Relaxed structures: I4/mmm TiAl3(112) on Fd-3m La2Hf2O7(110)

6 cells of TiAl3(112) on 2 of La2Hf2O7(110), with [1-10] along [001]; the film is strained by +0.1% and −0.5% in the plane and +0.2% along its normal. The learned potential PET-MAD placed the film on the substrate, for up to three pairs of terminations. DFT then relaxed up to 6 Å on each side of the interface, with the rest of the substrate held and the rest of the film rigid, and the same atoms of each slab alone.

The strained slab of I4/mmm TiAl3(112) alone (108 Al and 36 Ti atoms), relaxed in r2SCAN+rVV10:
144
Lattice="0 10.7363 0 -15.1834 0 0 0 0 25.6" pbc="T T F"
Al -14.415 4.668 6.993
Al -9.355 4.668 6.994
Al -4.293 4.668 6.994
Al -14.416 10.037 6.994
Al -9.353 10.037 6.993
Al -4.294 10.036 6.994
Al -11.751 0.683 7.091
Al -6.691 0.683 7.09
Al -1.63 0.683 7.09
Al -11.752 3.286 7.09
Al -6.69 3.285 7.091
Al -1.629 3.286 7.091
Al -11.752 6.051 7.09
Al -6.69 6.051 7.091
Al -1.629 6.051 7.091
Al -11.751 8.654 7.091
Al -6.691 8.653 7.09
Al -1.629 8.654 7.091
Ti -14.24 1.984 7.167
Ti -9.178 1.984 7.167
Ti -4.117 1.984 7.167
Ti -14.24 7.352 7.167
Ti -9.178 7.353 7.167
Ti -4.117 7.352 7.167
Ti -12.829 4.668 9.322
Ti -7.768 4.668 9.322
Ti -2.707 4.668 9.322
Ti -12.83 10.036 9.322
Ti -7.768 10.036 9.322
Ti -2.707 10.036 9.322
Al -10.288 0.648 9.365
Al -5.227 0.648 9.365
Al -0.166 0.648 9.365
Al -12.801 1.984 9.399
Al -7.74 1.984 9.399
Al -2.679 1.984 9.399
Al -10.289 3.319 9.365
Al -5.227 3.319 9.365
Al -0.166 3.319 9.365
Al -10.288 6.016 9.365
Al -5.227 6.016 9.365
Al -0.166 6.016 9.365
Al -12.801 7.352 9.399
Al -7.74 7.352 9.399
Al -2.679 7.352 9.399
Al -10.288 8.687 9.365
Al -5.227 8.687 9.365
Al -0.166 8.687 9.365
Al -13.903 0.641 11.655
Al -8.842 0.641 11.655
Al -3.781 0.641 11.655
Ti -11.374 1.982 11.653
Ti -6.312 1.982 11.653
Ti -1.251 1.982 11.653
Al -13.902 3.326 11.654
Al -8.841 3.326 11.654
Al -3.78 3.326 11.654
Al -11.376 4.667 11.651
Al -6.315 4.667 11.651
Al -1.254 4.667 11.651
Al -13.903 6.009 11.655
Al -8.842 6.009 11.655
Al -3.781 6.009 11.655
Ti -11.374 7.351 11.653
Ti -6.312 7.351 11.653
Ti -1.251 7.351 11.653
Al -13.902 8.694 11.654
Al -8.841 8.694 11.654
Al -3.78 8.694 11.654
Al -11.376 10.035 11.651
Al -6.315 10.035 11.651
Al -1.254 10.035 11.651
Al -12.46 0.642 13.94
Al -7.399 0.642 13.94
Al -2.338 0.642 13.94
Al -14.995 1.983 13.937
Al -9.934 1.983 13.937
Al -4.873 1.983 13.937
Al -12.461 3.325 13.941
Al -7.399 3.325 13.941
Al -2.338 3.325 13.941
Ti -14.993 4.667 13.939
Ti -9.931 4.667 13.939
Ti -4.87 4.667 13.939
Al -12.46 6.01 13.94
Al -7.399 6.01 13.94
Al -2.338 6.01 13.94
Al -14.995 7.351 13.937
Al -9.934 7.351 13.937
Al -4.873 7.351 13.937
Al -12.461 8.694 13.941
Al -7.399 8.694 13.941
Al -2.338 8.694 13.941
Ti -14.993 10.035 13.939
Ti -9.931 10.035 13.939
Ti -4.87 10.035 13.939
Al -11.013 0.642 16.223
Al -5.952 0.642 16.223
Al -0.891 0.642 16.223
Ti -13.533 1.984 16.249
Ti -8.472 1.984 16.249
Ti -3.411 1.984 16.249
Al -11.013 3.327 16.223
Al -5.952 3.327 16.223
Al -0.89 3.327 16.223
Al -13.567 4.668 16.185
Al -8.506 4.668 16.185
Al -3.445 4.668 16.185
Al -11.013 6.01 16.223
Al -5.952 6.01 16.223
Al -0.891 6.01 16.223
Ti -13.533 7.352 16.249
Ti -8.472 7.352 16.249
Ti -3.411 7.352 16.249
Al -11.013 8.695 16.223
Al -5.952 8.695 16.223
Al -0.89 8.695 16.223
Al -13.567 10.037 16.185
Al -8.506 10.037 16.185
Al -3.445 10.037 16.185
Ti -12.12 4.667 18.439
Ti -7.059 4.667 18.439
Ti -1.998 4.667 18.439
Ti -12.12 10.035 18.439
Ti -7.059 10.035 18.439
Ti -1.998 10.035 18.439
Al -14.584 0.608 18.496
Al -9.523 0.608 18.496
Al -4.462 0.608 18.496
Al -14.582 3.359 18.497
Al -9.521 3.359 18.497
Al -4.46 3.359 18.497
Al -14.584 5.976 18.496
Al -9.523 5.976 18.496
Al -4.462 5.976 18.496
Al -14.582 8.727 18.497
Al -9.521 8.727 18.497
Al -4.46 8.727 18.497
Al -11.934 1.983 18.553
Al -6.873 1.983 18.553
Al -1.812 1.983 18.553
Al -11.934 7.351 18.553
Al -6.873 7.351 18.553
Al -1.812 7.351 18.553
